Relaxed structures from a DFT study of SiH3CH2CHCH2 adsorbed on Si-terminated PtSi(011) (axes b < a < c)

They can include metastable forms and reference structures, such as a clean host or a free molecule. Learned potentials proposed many of the starting structures, and made any amorphous part.

A slab (C3H8Pt48Si49), relaxed in rev-vdW-DF2 with the first 48 atoms held:
108
Lattice="13.2958 0 0 -5.9615 11.8844 0 0 0 27.5" pbc="T T F"
Si 6.135 1.099 6
Si 12.101 1.52 6
Si 1.321 4.07 6
Si 7.286 4.491 6
Si -3.494 7.041 6
Si 2.472 7.462 6
Si 4.988 10.012 6
Si -2.342 10.433 6
Pt 3.877 0.831 6.859
Pt 8.06 2.352 6.859
Pt -0.938 3.802 6.859
Pt 3.245 5.323 6.859
Pt 7.544 6.773 6.859
Pt -1.569 8.294 6.859
Pt 2.729 9.744 6.859
Pt 6.912 11.265 6.859
Pt 10.164 0.376 7.21
Pt 1.167 1.826 7.21
Pt 5.35 3.347 7.21
Pt 9.648 4.797 7.21
Pt 0.535 6.318 7.21
Pt 4.834 7.768 7.21
Pt -4.279 9.289 7.21
Pt 0.019 10.739 7.21
Si 7.906 0.108 8.069
Si 10.422 2.658 8.069
Si 3.091 3.079 8.069
Si 5.607 5.629 8.069
Si -1.723 6.051 8.069
Si 0.793 8.601 8.069
Si 6.758 9.022 8.069
Si -4.021 11.572 8.069
Si 4.608 0.151 9.099
Si 7.124 2.701 9.099
Si -0.206 3.122 9.099
Si 2.31 5.672 9.099
Si 8.275 6.093 9.099
Si -2.505 8.643 9.099
Si 3.461 9.065 9.099
Si 5.977 11.615 9.099
Pt 0.567 0.984 9.958
Pt 4.866 2.433 9.958
Pt 9.049 3.955 9.958
Pt 0.051 5.405 9.958
Pt 4.234 6.926 9.958
Pt 8.533 8.376 9.958
Pt -0.58 9.897 9.958
Pt 3.719 11.347 9.958
Pt 6.398 4.947 10.226
Pt 6.946 0.466 10.261
Pt 11.176 1.969 10.264
Pt 2.124 3.426 10.26
Pt -2.68 6.413 10.26
Pt 1.539 7.916 10.259
Pt 5.796 9.375 10.296
Pt -3.268 10.891 10.277
Si 4.127 4.632 10.98
Si 8.945 1.629 11.115
Si -1.979 4.27 11.121
Si 6.509 7.243 11.143
Si -0.698 7.591 11.111
Si 1.698 10.212 11.129
Si 7.795 10.551 11.131
Si 2.838 1.294 11.163
Si -0.424 1.201 12.305
Si 5.532 1.608 12.31
Si 8.06 4.19 12.268
Si 0.654 4.589 12.264
Si 3.221 7.162 12.292
Si 9.18 7.606 12.299
Si -1.595 10.168 12.303
Si 4.401 10.503 12.31
Pt 5.713 3.941 12.851
Pt 10.542 0.957 13.03
Pt 2.958 4.852 12.993
Pt 10.01 5.407 13.036
Pt 0.881 6.917 13.015
Pt 1.534 2.398 13.12
Pt -3.896 9.922 13.062
Pt 0.396 11.331 13.072
Pt 7.842 1.888 13.193
Pt -1.254 3.383 13.207
Pt 7.231 6.372 13.226
Pt -1.814 7.848 13.19
Pt 5.165 8.274 13.195
Pt 2.427 9.329 13.214
Pt 6.675 10.768 13.215
Pt 3.594 0.495 13.303
Si 4.942 5.869 14.139
Si 1.277 0.161 14.181
Si 3.84 2.903 14.15
Si 9.772 3.127 14.16
Si -1.024 5.691 14.159
Si 7.495 8.649 14.193
Si 0.136 9.056 14.157
Si 2.686 11.625 14.165
H 7.989 5.512 15.835
C 4.312 3.603 15.886
C 4.487 5.164 15.909
H 3.489 5.6 16.098
H 5.252 3.115 16.188
H 3.542 3.314 16.622
Si 7.238 5.029 17.035
C 5.439 5.631 17.031
H 7.326 3.537 17.068
H 5.472 6.735 17.05
H 5.014 5.33 18.008
H 7.888 5.573 18.264

A slab (C3H8Pt48Si49), relaxed in rev-vdW-DF2 with the first 48 atoms held:
108
Lattice="13.2958 0 0 -5.9615 11.8844 0 0 0 27.5" pbc="T T F"
Si 6.135 1.099 6
Si 12.101 1.52 6
Si 1.321 4.07 6
Si 7.286 4.491 6
Si -3.494 7.041 6
Si 2.472 7.462 6
Si 4.988 10.012 6
Si -2.342 10.433 6
Pt 3.877 0.831 6.859
Pt 8.06 2.352 6.859
Pt -0.938 3.802 6.859
Pt 3.245 5.323 6.859
Pt 7.544 6.773 6.859
Pt -1.569 8.294 6.859
Pt 2.729 9.744 6.859
Pt 6.912 11.265 6.859
Pt 10.164 0.376 7.21
Pt 1.167 1.826 7.21
Pt 5.35 3.347 7.21
Pt 9.648 4.797 7.21
Pt 0.535 6.318 7.21
Pt 4.834 7.768 7.21
Pt -4.279 9.289 7.21
Pt 0.019 10.739 7.21
Si 7.906 0.108 8.069
Si 10.422 2.658 8.069
Si 3.091 3.079 8.069
Si 5.607 5.629 8.069
Si -1.723 6.051 8.069
Si 0.793 8.601 8.069
Si 6.758 9.022 8.069
Si -4.021 11.572 8.069
Si 4.608 0.151 9.099
Si 7.124 2.701 9.099
Si -0.206 3.122 9.099
Si 2.31 5.672 9.099
Si 8.275 6.093 9.099
Si -2.505 8.643 9.099
Si 3.461 9.065 9.099
Si 5.977 11.615 9.099
Pt 0.567 0.984 9.958
Pt 4.866 2.433 9.958
Pt 9.049 3.955 9.958
Pt 0.051 5.405 9.958
Pt 4.234 6.926 9.958
Pt 8.533 8.376 9.958
Pt -0.58 9.897 9.958
Pt 3.719 11.347 9.958
Pt 6.943 0.509 10.224
Pt 11.171 1.956 10.295
Pt 2.137 3.446 10.265
Pt 6.359 4.936 10.265
Pt -2.67 6.419 10.277
Pt 1.536 7.891 10.262
Pt 5.812 9.382 10.259
Pt -3.272 10.874 10.261
Si 1.716 10.222 10.983
Si 2.832 1.299 11.114
Si 8.946 1.638 11.139
Si -1.972 4.27 11.132
Si 4.13 4.602 11.124
Si 6.524 7.237 11.112
Si 7.793 10.553 11.128
Si -0.689 7.573 11.165
Si -0.496 1.217 12.31
Si 5.516 1.659 12.27
Si 8.065 4.187 12.296
Si 0.688 4.616 12.307
Si 3.231 7.098 12.264
Si 9.23 7.59 12.303
Si -1.618 10.123 12.309
Si 4.38 10.544 12.29
Pt 0.386 11.333 12.843
Pt 1.513 2.424 13.032
Pt 5.73 3.942 13.049
Pt 5.211 8.343 13.015
Pt 2.434 9.274 12.998
Pt 10.037 5.422 13.064
Pt 0.879 6.901 13.128
Pt -3.921 9.891 13.07
Pt 3.556 0.429 13.192
Pt 10.465 0.898 13.19
Pt 7.837 1.894 13.219
Pt -1.281 3.368 13.219
Pt 3.012 4.851 13.209
Pt 7.254 6.355 13.191
Pt 6.674 10.809 13.211
Pt -1.745 7.893 13.304
Si 2.456 11.508 14.132
Si 1.274 0.185 14.162
Si 3.802 2.705 14.165
Si 9.744 3.142 14.187
Si -1.007 5.67 14.18
Si 4.969 6.095 14.157
Si 7.459 8.639 14.156
Si 0.297 9.199 14.154
C 0.677 9.984 15.881
C 1.986 10.851 15.914
H -0.189 10.617 16.139
H 2.823 10.199 16.22
H 7.026 0.836 16.558
H 0.737 9.187 16.642
C 7.833 0.156 16.888
H 8.762 0.754 16.861
Si 1.574 11.557 18.695
H 0.217 10.966 18.885
H 2.595 10.546 19.105
H 7.658 0.879 19.565

A slab (C3H8Pt48Si49), relaxed in rev-vdW-DF2 with the first 48 atoms held:
108
Lattice="13.2958 0 0 -5.9615 11.8844 0 0 0 27.5" pbc="T T F"
Si 6.135 1.099 6
Si 12.101 1.52 6
Si 1.321 4.07 6
Si 7.286 4.491 6
Si -3.494 7.041 6
Si 2.472 7.462 6
Si 4.988 10.012 6
Si -2.342 10.433 6
Pt 3.877 0.831 6.859
Pt 8.06 2.352 6.859
Pt -0.938 3.802 6.859
Pt 3.245 5.323 6.859
Pt 7.544 6.773 6.859
Pt -1.569 8.294 6.859
Pt 2.729 9.744 6.859
Pt 6.912 11.265 6.859
Pt 10.164 0.376 7.21
Pt 1.167 1.826 7.21
Pt 5.35 3.347 7.21
Pt 9.648 4.797 7.21
Pt 0.535 6.318 7.21
Pt 4.834 7.768 7.21
Pt -4.279 9.289 7.21
Pt 0.019 10.739 7.21
Si 7.906 0.108 8.069
Si 10.422 2.658 8.069
Si 3.091 3.079 8.069
Si 5.607 5.629 8.069
Si -1.723 6.051 8.069
Si 0.793 8.601 8.069
Si 6.758 9.022 8.069
Si -4.021 11.572 8.069
Si 4.608 0.151 9.099
Si 7.124 2.701 9.099
Si -0.206 3.122 9.099
Si 2.31 5.672 9.099
Si 8.275 6.093 9.099
Si -2.505 8.643 9.099
Si 3.461 9.065 9.099
Si 5.977 11.615 9.099
Pt 0.567 0.984 9.958
Pt 4.866 2.433 9.958
Pt 9.049 3.955 9.958
Pt 0.051 5.405 9.958
Pt 4.234 6.926 9.958
Pt 8.533 8.376 9.958
Pt -0.58 9.897 9.958
Pt 3.719 11.347 9.958
Pt -2.686 6.452 10.226
Pt 6.959 0.477 10.278
Pt 11.164 1.948 10.259
Pt 2.145 3.44 10.259
Pt 6.357 4.932 10.261
Pt 1.542 7.899 10.296
Pt 5.804 9.388 10.265
Pt -3.27 10.878 10.265
Si -1.95 4.279 10.979
Si 2.857 1.294 11.112
Si 4.126 4.611 11.128
Si 6.499 7.241 11.113
Si -0.683 7.58 11.142
Si 1.695 10.212 11.132
Si 7.797 10.544 11.124
Si 8.94 1.631 11.166
Si -0.434 1.155 12.265
Si 5.563 1.647 12.303
Si 8.012 4.179 12.307
Si 0.714 4.602 12.291
Si 3.172 7.158 12.311
Si 9.186 7.599 12.269
Si -1.563 10.129 12.296
Si 4.355 10.557 12.306
Pt 10.019 5.387 12.845
Pt 1.546 2.401 13.015
Pt -1.232 3.331 12.992
Pt 5.181 8.365 13.032
Pt -3.898 9.881 13.048
Pt 10.509 0.96 13.124
Pt 5.709 3.947 13.072
Pt 0.409 11.363 13.065
Pt 3.587 0.411 13.191
Pt 3.008 4.865 13.211
Pt 7.224 6.369 13.187
Pt 0.837 6.839 13.192
Pt -1.79 7.836 13.225
Pt 2.386 9.309 13.219
Pt 6.679 10.792 13.208
Pt 7.884 1.951 13.305
Si -1.212 5.571 14.142
Si 1.303 0.152 14.157
Si 3.792 2.696 14.157
Si 9.929 3.255 14.155
Si 4.942 6.126 14.164
Si 7.468 8.648 14.166
Si 0.116 9.086 14.187
Si 2.661 11.613 14.179
H 9.044 5.785 15.813
C 10.316 4.018 15.917
C -1.633 4.824 15.884
H -0.79 4.178 16.173
H 8.176 4.324 16.259
C 9.128 4.864 16.418
H 10.459 3.148 16.585
H -1.677 5.649 16.616
Si 9.184 5.333 18.25
H 7.927 6.047 18.621
H -2.952 6.222 18.559
H 9.31 4.094 19.076

A slab (C3H8Pt48Si49), relaxed in rev-vdW-DF2 with the first 48 atoms held:
108
Lattice="13.2958 0 0 -5.9615 11.8844 0 0 0 27.5" pbc="T T F"
Si 6.135 1.099 6
Si 12.101 1.52 6
Si 1.321 4.07 6
Si 7.286 4.491 6
Si -3.494 7.041 6
Si 2.472 7.462 6
Si 4.988 10.012 6
Si -2.342 10.433 6
Pt 3.877 0.831 6.859
Pt 8.06 2.352 6.859
Pt -0.938 3.802 6.859
Pt 3.245 5.323 6.859
Pt 7.544 6.773 6.859
Pt -1.569 8.294 6.859
Pt 2.729 9.744 6.859
Pt 6.912 11.265 6.859
Pt 10.164 0.376 7.21
Pt 1.167 1.826 7.21
Pt 5.35 3.347 7.21
Pt 9.648 4.797 7.21
Pt 0.535 6.318 7.21
Pt 4.834 7.768 7.21
Pt -4.279 9.289 7.21
Pt 0.019 10.739 7.21
Si 7.906 0.108 8.069
Si 10.422 2.658 8.069
Si 3.091 3.079 8.069
Si 5.607 5.629 8.069
Si -1.723 6.051 8.069
Si 0.793 8.601 8.069
Si 6.758 9.022 8.069
Si -4.021 11.572 8.069
Si 4.608 0.151 9.099
Si 7.124 2.701 9.099
Si -0.206 3.122 9.099
Si 2.31 5.672 9.099
Si 8.275 6.093 9.099
Si -2.505 8.643 9.099
Si 3.461 9.065 9.099
Si 5.977 11.615 9.099
Pt 0.567 0.984 9.958
Pt 4.866 2.433 9.958
Pt 9.049 3.955 9.958
Pt 0.051 5.405 9.958
Pt 4.234 6.926 9.958
Pt 8.533 8.376 9.958
Pt -0.58 9.897 9.958
Pt 3.719 11.347 9.958
Pt 2.127 3.481 10.226
Pt 6.96 0.469 10.259
Pt 11.172 1.961 10.26
Pt 6.356 4.927 10.296
Pt -2.677 6.416 10.266
Pt 1.545 7.907 10.264
Pt 5.812 9.39 10.278
Pt -3.279 10.862 10.261
Si 2.861 1.311 10.977
Si 8.941 1.639 11.129
Si -1.982 4.269 11.114
Si 4.131 4.609 11.141
Si 6.51 7.241 11.132
Si -0.684 7.573 11.125
Si 1.711 10.207 11.111
Si 7.792 10.544 11.166
Si -0.468 1.208 12.31
Si 5.527 1.63 12.289
Si 7.986 4.186 12.31
Si 0.705 4.628 12.27
Si 3.251 7.158 12.296
Si 9.17 7.585 12.306
Si -1.582 10.067 12.263
Si 4.416 10.56 12.304
Pt 1.536 2.418 12.854
Pt 3.58 0.358 12.984
Pt 9.996 5.393 13.031
Pt 0.917 6.912 13.049
Pt 0.399 11.313 13.01
Pt 10.523 0.977 13.07
Pt 5.225 8.391 13.065
Pt -3.935 9.871 13.126
Pt 7.821 1.894 13.213
Pt -1.256 3.399 13.191
Pt 5.652 3.865 13.193
Pt 3.026 4.865 13.223
Pt 7.201 6.336 13.219
Pt -1.802 7.822 13.209
Pt 2.441 9.324 13.191
Pt 6.739 10.863 13.306
Si 3.602 2.596 14.142
Si 1.45 0.28 14.158
Si 9.756 3.153 14.162
Si -1.011 5.676 14.162
Si 4.932 6.113 14.186
Si 7.477 8.639 14.18
Si 0.157 9.066 14.161
Si 2.644 11.609 14.158
H 4.478 0.082 15.844
C 1.861 1.043 15.893
C 3.206 1.853 15.913
H 5.35 1.552 16.242
H 1.016 1.693 16.168
C 4.399 1.018 16.425
H 1.908 0.234 16.641
H 3.061 2.734 16.566
Si 4.357 0.602 18.27
H -2.767 11.613 18.612
H -0.349 11.775 18.651
H 4.243 1.864 19.06

A slab (C3H8Pt48Si49), relaxed in rev-vdW-DF2 with the first 48 atoms held:
108
Lattice="13.2958 0 0 -5.9615 11.8844 0 0 0 27.5" pbc="T T F"
Si 6.135 1.099 6
Si 12.101 1.52 6
Si 1.321 4.07 6
Si 7.286 4.491 6
Si -3.494 7.041 6
Si 2.472 7.462 6
Si 4.988 10.012 6
Si -2.342 10.433 6
Pt 3.877 0.831 6.859
Pt 8.06 2.352 6.859
Pt -0.938 3.802 6.859
Pt 3.245 5.323 6.859
Pt 7.544 6.773 6.859
Pt -1.569 8.294 6.859
Pt 2.729 9.744 6.859
Pt 6.912 11.265 6.859
Pt 10.164 0.376 7.21
Pt 1.167 1.826 7.21
Pt 5.35 3.347 7.21
Pt 9.648 4.797 7.21
Pt 0.535 6.318 7.21
Pt 4.834 7.768 7.21
Pt -4.279 9.289 7.21
Pt 0.019 10.739 7.21
Si 7.906 0.108 8.069
Si 10.422 2.658 8.069
Si 3.091 3.079 8.069
Si 5.607 5.629 8.069
Si -1.723 6.051 8.069
Si 0.793 8.601 8.069
Si 6.758 9.022 8.069
Si -4.021 11.572 8.069
Si 4.608 0.151 9.099
Si 7.124 2.701 9.099
Si -0.206 3.122 9.099
Si 2.31 5.672 9.099
Si 8.275 6.093 9.099
Si -2.505 8.643 9.099
Si 3.461 9.065 9.099
Si 5.977 11.615 9.099
Pt 0.567 0.984 9.958
Pt 4.866 2.433 9.958
Pt 9.049 3.955 9.958
Pt 0.051 5.405 9.958
Pt 4.234 6.926 9.958
Pt 8.533 8.376 9.958
Pt -0.58 9.897 9.958
Pt 3.719 11.347 9.958
Pt 1.583 7.918 10.227
Pt 6.942 0.463 10.295
Pt 11.175 1.977 10.277
Pt 2.131 3.437 10.261
Pt 6.362 4.941 10.265
Pt -2.69 6.397 10.256
Pt 5.801 9.383 10.264
Pt -3.275 10.887 10.259
Si -0.688 7.602 10.981
Si 2.845 1.299 11.128
Si 8.941 1.639 11.131
Si 4.131 4.599 11.115
Si 6.503 7.241 11.122
Si 1.693 10.216 11.139
Si 7.783 10.562 11.11
Si -1.977 4.266 11.165
Si -0.448 1.254 12.303
Si 5.549 1.589 12.311
Si 8.057 4.168 12.308
Si 0.714 4.579 12.311
Si 3.244 7.16 12.27
Si 9.135 7.557 12.264
Si -1.595 10.131 12.291
Si 4.365 10.572 12.295
Pt 0.894 6.912 12.856
Pt 5.727 3.926 13.032
Pt -1.86 7.824 12.993
Pt 5.191 8.375 13.044
Pt -3.936 9.886 13.012
Pt 10.547 1.003 13.061
Pt 1.542 2.416 13.07
Pt 10.018 5.369 13.116
Pt 3.572 0.413 13.212
Pt 7.824 1.851 13.218
Pt 3.026 4.858 13.191
Pt 7.224 6.35 13.205
Pt 2.417 9.342 13.22
Pt 6.666 10.818 13.189
Pt 0.349 11.244 13.192
Pt -1.221 3.463 13.305
Si 0.133 8.848 14.139
Si 1.283 0.14 14.158
Si 3.832 2.708 14.161
Si 9.761 3.123 14.182
Si -0.976 5.879 14.157
Si 4.953 6.097 14.164
Si 7.454 8.659 14.151
Si 2.681 11.606 14.186
C -0.491 6.58 15.916
C -0.313 8.141 15.88
H 0.508 6.142 16.096
H -1.245 8.631 16.203
H 9.2 5.66 16.269
H -3.443 7.989 16.341
H 0.475 8.429 16.598
Si -3.261 6.658 17
C -1.43 6.143 17.062
H -1.405 5.043 17.158
H -1.027 6.535 18.013
H 9.537 6.753 18.405
